Relaxed crystal structures

EuPtTiTe5 (Cmmm), relaxed in r2SCAN:
{"group": "Cmmm", "cell": {"a": 5.849, "b": 14.278, "c": 6.536}, "sites": [["Eu", "2a", 0, 0, 0], ["Pt", "2b", 0.5, 0, 0], ["Ti", "2c", 0.5, 0, 0.5], ["Te", "2d", 0, 0, 0.5], ["Te", "8n", 0, 0.3503, 0.2413]]}

EuPtTiTe5 (Cmc21), relaxed in r2SCAN:
{"group": "Cmc2_1", "cell": {"a": 4.059, "b": 13.5, "c": 16.775}, "sites": [["Eu", "4a", 0, 0.5239, 0.25], ["Ti", "4a", 0, 0.3088, 0.0946], ["Pt", "4a", 0, 0.2969, 0.3932], ["Te", "4a", 0, 0.218, 0.238], ["Te", "4a", 0, 0.945, 0.1143], ["Te", "4a", 0, 0.9307, 0.3814], ["Te", "4a", 0, 0.6752, 0.0528], ["Te", "4a", 0, 0.671, 0.4242]]}

EuPtTiTe5 (P21/m), relaxed in r2SCAN:
{"group": "P2_1/m", "cell": {"a": 15.234, "b": 4.075, "c": 7.782, "beta": 99.47}, "sites": [["Eu", "2e", 0.3794, 0.75, 0.2915], ["Pt", "2e", 0.0955, 0.25, 0.9163], ["Ti", "2e", 0.287, 0.75, 0.7101], ["Te", "2e", 0.2508, 0.25, 0.4642], ["Te", "2e", 0.0997, 0.75, 0.687], ["Te", "2e", 0.0814, 0.75, 0.1362], ["Te", "2e", 0.2785, 0.25, 0.9659], ["Te", "2e", 0.4621, 0.75, 0.728]]}

PtTiTe4 (P2/m), relaxed in r2SCAN:
{"group": "P2/m", "cell": {"a": 6.691, "b": 3.93, "c": 6.604, "beta": 89.43}, "sites": [["Ti", "1a", 0, 0, 0], ["Pt", "1e", 0.5, 0.5, 0], ["Te", "2m", 0.3412, 0, 0.2321], ["Te", "2n", 0.8272, 0.5, 0.246]]}

PtTiTe4 (P-3m1), relaxed in r2SCAN:
{"group": "P-3m1", "cell": {"a": 3.951, "c": 12.415}, "sites": [["Ti", "1a", 0, 0, 0], ["Pt", "1b", 0, 0, 0.5], ["Te", "2d", "1/3", "2/3", 0.1311], ["Te", "2d", "1/3", "2/3", 0.6133]]}

EuPtTiTe5 (Pm), relaxed in r2SCAN:
{"group": "Pm", "cell": {"a": 6.695, "b": 19.775, "c": 19.393, "beta": 96.48}, "sites": [["Ti", "1a", 0, 0, 0], ["Ti", "2c", -0.0159, 0.2003, 0.001], ["Ti", "2c", -0.0137, 0.4016, -0.0018], ["Ti", "2c", 0.4927, 0.1003, 0.0006], ["Ti", "2c", 0.4835, 0.3017, -0.0006], ["Ti", "1b", 0.4872, 0.5, -0.0055], ["Te", "1a", 0.3576, 0, 0.0855], ["Te", "2c", 0.35, 0.2008, 0.0847], ["Te", "2c", 0.3498, 0.4019, 0.0823], ["Te", "2c", 0.8549, 0.0997, 0.0853], ["Te", "2c", 0.8479, 0.3015, 0.0844], ["Te", "1b", 0.8471, 0.5, 0.0831], ["Te", "1a", 0.6343, 0, 0.915], ["Te", "2c", 0.6201, 0.2012, 0.9138], ["Te", "2c", 0.6256, 0.3989, 0.91], ["Te", "2c", 0.1296, 0.1011, 0.9136], ["Te", "2c", 0.1183, 0.2992, 0.9133], ["Te", "1b", 0.1216, 0.5, 0.9095], ["Pt", "1a", 0.1026, 0, 0.3283], ["Pt", "2c", 0.1113, 0.2, 0.3319], ["Pt", "2c", 0.112, 0.4004, 0.3333], ["Pt", "2c", 0.6058, 0.1001, 0.3292], ["Pt", "2c", 0.6129, 0.3004, 0.3348], ["Pt", "1b", 0.6118, 0.5, 0.3381], ["Te", "1a", 0.7417, 0, 0.2535], ["Te", "2c", 0.7511, 0.2016, 0.2585], ["Te", "2c", 0.7482, 0.4018, 0.2607], ["Te", "2c", 0.2446, 0.1002, 0.255], ["Te", "2c", 0.2548, 0.3009, 0.2594], ["Te", "1b", 0.2562, 0.5, 0.2606], ["Te", "1a", 0.459, 0, 0.4028], ["Te", "2c", 0.4755, 0.1992, 0.4068], ["Te", "2c", 0.4665, 0.3987, 0.411], ["Te", "2c", 0.9642, 0.1002, 0.4046], ["Te", "2c", 0.9786, 0.2994, 0.4084], ["Te", "1b", 0.977, 0.5, 0.4101], ["Eu", "1a", 0.2679, 0, 0.5729], ["Eu", "2c", 0.7632, 0.1646, 0.5733], ["Eu", "2c", 0.2622, 0.3206, 0.576], ["Te", "1a", 0.7729, 0, 0.5821], ["Te", "2c", 0.2665, 0.1617, 0.5833], ["Te", "2c", 0.7654, 0.3276, 0.5855], ["Te", "1a", 0.3183, 0, 0.7373], ["Te", "2c", 0.8189, 0.1612, 0.7373], ["Te", "2c", 0.3192, 0.3264, 0.7365], ["Eu", "1a", 0.8273, 0, 0.7544], ["Eu", "2c", 0.3241, 0.1637, 0.7547], ["Eu", "2c", 0.8236, 0.3205, 0.7524]]}

EuPtTiTe5 (P21/m), relaxed in r2SCAN:
{"group": "P2_1/m", "cell": {"a": 29.062, "b": 4.087, "c": 8.078, "beta": 102.17}, "sites": [["Eu", "2e", 0.1962, 0.75, 0.3459], ["Ti", "2e", 0.0457, 0.25, 0.9176], ["Ti", "2e", 0.1458, 0.75, 0.7519], ["Te", "2e", 0.1321, 0.25, 0.5094], ["Te", "2e", 0.0463, 0.75, 0.6842], ["Te", "2e", 0.0502, 0.75, 0.1619], ["Te", "2e", 0.1466, 0.25, 1.0005], ["Te", "2e", 0.2392, 0.75, 0.775], ["Eu", "2e", 0.6821, 0.75, 0.28], ["Pt", "2e", 0.542, 0.25, 0.8778], ["Pt", "2e", 0.629, 0.75, 0.6542], ["Te", "2e", 0.6099, 0.25, 0.4257], ["Te", "2e", 0.5376, 0.75, 0.6592], ["Te", "2e", 0.5504, 0.75, 0.1023], ["Te", "2e", 0.6343, 0.25, 0.8814], ["Te", "2e", 0.7239, 0.75, 0.6759]]}

EuPtTiTe5 (Cm), relaxed in r2SCAN:
{"group": "Cm", "cell": {"a": 6.715, "b": 19.684, "c": 38.816, "beta": 86.9}, "sites": [["Ti", "2a", 0, 0, 0], ["Ti", "4b", -0.0095, 0.2021, -0.001], ["Ti", "4b", -0.0023, 0.399, -0.0003], ["Te", "2a", 0.3162, 0, 0.0421], ["Te", "4b", 0.3137, 0.2001, 0.0417], ["Te", "4b", 0.3199, 0.3988, 0.0414], ["Te", "2a", 0.6745, 0, 0.9592], ["Te", "4b", 0.6721, 0.2001, 0.9557], ["Te", "4b", 0.676, 0.3992, 0.9558], ["Pt", "2a", 0.9506, 0, 0.1655], ["Pt", "4b", 0.9505, 0.2, 0.1654], ["Pt", "4b", 0.9506, 0.4, 0.1654], ["Te", "2a", 0.6273, 0, 0.1285], ["Te", "4b", 0.627, 0.2, 0.1284], ["Te", "4b", 0.6268, 0.4, 0.1285], ["Te", "2a", 0.2742, 0, 0.2026], ["Te", "4b", 0.274, 0.2, 0.2025], ["Te", "4b", 0.2741, 0.4, 0.2025], ["Pt", "2a", 0.9127, 0, 0.3348], ["Pt", "4b", 0.9127, 0.2, 0.3349], ["Pt", "4b", 0.9127, 0.4, 0.3349], ["Te", "2a", 0.5891, 0, 0.2978], ["Te", "4b", 0.5892, 0.2, 0.2978], ["Te", "4b", 0.5891, 0.3999, 0.2978], ["Te", "2a", 0.2362, 0, 0.3718], ["Te", "4b", 0.2363, 0.1999, 0.3719], ["Te", "4b", 0.2362, 0.4001, 0.3719], ["Ti", "2a", 0.857, 0, 0.5017], ["Ti", "4b", 0.8769, 0.1996, 0.5008], ["Ti", "4b", 0.8661, 0.4, 0.5012], ["Te", "2a", 0.5425, 0, 0.4589], ["Te", "4b", 0.5511, 0.1996, 0.4591], ["Te", "4b", 0.5452, 0.401, 0.4591], ["Te", "2a", 0.1819, 0, 0.5442], ["Te", "4b", 0.1976, 0.2013, 0.5443], ["Te", "4b", 0.1865, 0.3988, 0.5448], ["Eu", "2a", 0.9201, 0, 0.6239], ["Eu", "4b", 0.9227, 0.334, 0.6224], ["Te", "2a", 0.4211, 0, 0.6332], ["Te", "4b", 0.4183, 0.3334, 0.6323], ["Eu", "2a", 0.3953, 0, 0.7146], ["Eu", "4b", 0.3945, 0.3339, 0.7134], ["Te", "2a", 0.8958, 0, 0.7134], ["Te", "4b", 0.8949, 0.3338, 0.7115], ["Eu", "2a", 0.8691, 0, 0.799], ["Eu", "4b", 0.8688, 0.3315, 0.7937], ["Te", "2a", 0.3693, 0, 0.802], ["Te", "4b", 0.3679, 0.3318, 0.7971], ["Eu", "2a", 0.3464, 0, 0.8923], ["Te", "2a", 0.8624, 0, 0.8777]]}

EuPtTiTe5 (P-1), relaxed in r2SCAN:
{"group": "P-1", "cell": {"a": 7.284, "b": 10.473, "c": 8.629, "alpha": 84.84, "beta": 58.96, "gamma": 108.51}, "sites": [["Eu", "2i", 0.7035, 0.8715, 0.45], ["Pt", "2i", 0.2055, 0.4118, 0.0044], ["Ti", "2i", 0.6175, 0.203, -0.0113], ["Te", "2i", 0.2489, 0.9439, 0.273], ["Te", "2i", 0.3778, 0.3532, 0.2043], ["Te", "2i", 0.5348, 0.7153, 0.2109], ["Te", "2i", 0.8107, 0.1685, 0.1857], ["Te", "2i", -0.0463, 0.5526, 0.2095]]}

EuPtTiTe5 (P21/m), relaxed in r2SCAN:
{"group": "P2_1/m", "cell": {"a": 6.709, "b": 4.101, "c": 68.966, "beta": 88.37}, "sites": [["Pt", "2e", 0.2581, 0.25, 0.043], ["Pt", "2e", 0.7581, 0.75, 0.043], ["Te", "2e", 0.9243, 0.25, 0.0229], ["Te", "2e", 0.4243, 0.75, 0.0229], ["Te", "2e", 0.5916, 0.25, 0.0632], ["Te", "2e", 0.0916, 0.75, 0.0632], ["Ti", "2e", 0.2603, 0.25, 0.1315], ["Ti", "2e", 0.7602, 0.75, 0.1315], ["Te", "2e", 0.9288, 0.25, 0.1081], ["Te", "2e", 0.4288, 0.75, 0.1081], ["Te", "2e", 0.5918, 0.25, 0.1549], ["Te", "2e", 0.0918, 0.75, 0.1549], ["Pt", "2e", 0.2622, 0.25, 0.2203], ["Pt", "2e", 0.7623, 0.75, 0.2202], ["Te", "2e", 0.9287, 0.25, 0.2001], ["Te", "2e", 0.4285, 0.75, 0.2001], ["Te", "2e", 0.5962, 0.25, 0.2404], ["Te", "2e", 0.0958, 0.75, 0.2405], ["Ti", "2e", 0.2644, 0.25, 0.31], ["Ti", "2e", 0.7614, 0.75, 0.3105], ["Te", "2e", 0.9336, 0.25, 0.2874], ["Te", "2e", 0.433, 0.75, 0.2869], ["Te", "2e", 0.5942, 0.25, 0.3331], ["Te", "2e", 0.0999, 0.75, 0.3353], ["Eu", "2e", 0.2768, 0.25, 0.372], ["Te", "2e", 0.7921, 0.25, 0.3791], ["Eu", "2e", 0.7748, 0.75, 0.4117], ["Te", "2e", 0.277, 0.75, 0.4096], ["Eu", "2e", 0.266, 0.25, 0.4453], ["Te", "2e", 0.7654, 0.25, 0.4477], ["Eu", "2e", 0.755, 0.75, 0.4828], ["Te", "2e", 0.2554, 0.75, 0.4815]]}

EuPtTiTe5 (Pm), relaxed in r2SCAN:
{"group": "Pm", "cell": {"a": 6.646, "b": 4.085, "c": 17.863, "beta": 84.53}, "sites": [["Ti", "1a", 0, 0, 0], ["Ti", "1b", 0.505, 0.5, -0.0044], ["Te", "1a", 0.3216, 0, 0.0875], ["Te", "1b", 0.8133, 0.5, 0.0893], ["Te", "1a", 0.6951, 0, 0.9003], ["Te", "1b", 0.1819, 0.5, 0.9089], ["Pt", "1a", -0.0616, 0, 0.3524], ["Pt", "1b", 0.4439, 0.5, 0.3455], ["Te", "1a", 0.6278, 0, 0.2684], ["Te", "1b", 0.1159, 0.5, 0.2711], ["Te", "1a", 0.2705, 0, 0.4267], ["Te", "1b", 0.7512, 0.5, 0.4313], ["Eu", "1a", 0.4788, 0, 0.5961], ["Te", "1b", 0.4464, 0.5, 0.7229], ["Te", "1a", -0.0312, 0, 0.6149], ["Eu", "1b", 0.9334, 0.5, 0.7487]]}

EuPtTiTe5 (C2/m), relaxed in r2SCAN:
{"group": "C2/m", "cell": {"a": 6.768, "b": 69.728, "c": 6.401, "beta": 90.01}, "sites": [["Eu", "4i", 0.2484, 0, 0.2499], ["Eu", "8j", 0.2481, 0.4527, 0.25], ["Pt", "4g", 1, 0.2071, 0], ["Pt", "4g", 1, 0.2646, 0], ["Pt", "4g", 1, 0.3222, 0], ["Ti", "4g", 1, 0.1473, 0], ["Ti", "4g", 1, 0.3796, 0], ["Ti", "4h", 1, 0.3809, 0.5], ["Te", "4i", 0.2523, 0, 0.7499], ["Te", "8j", 0.1624, 0.2935, 0.2171], ["Te", "8j", 0.1629, 0.1784, 0.2223], ["Te", "8j", 0.1643, 0.2359, 0.222], ["Te", "8j", 0.1649, 0.122, 0.2619], ["Te", "8j", 0.1688, 0.3499, 0.2518], ["Te", "8j", 0.1697, 0.4064, 0.2464], ["Te", "8j", 0.2463, 0.0463, 0.25]]}
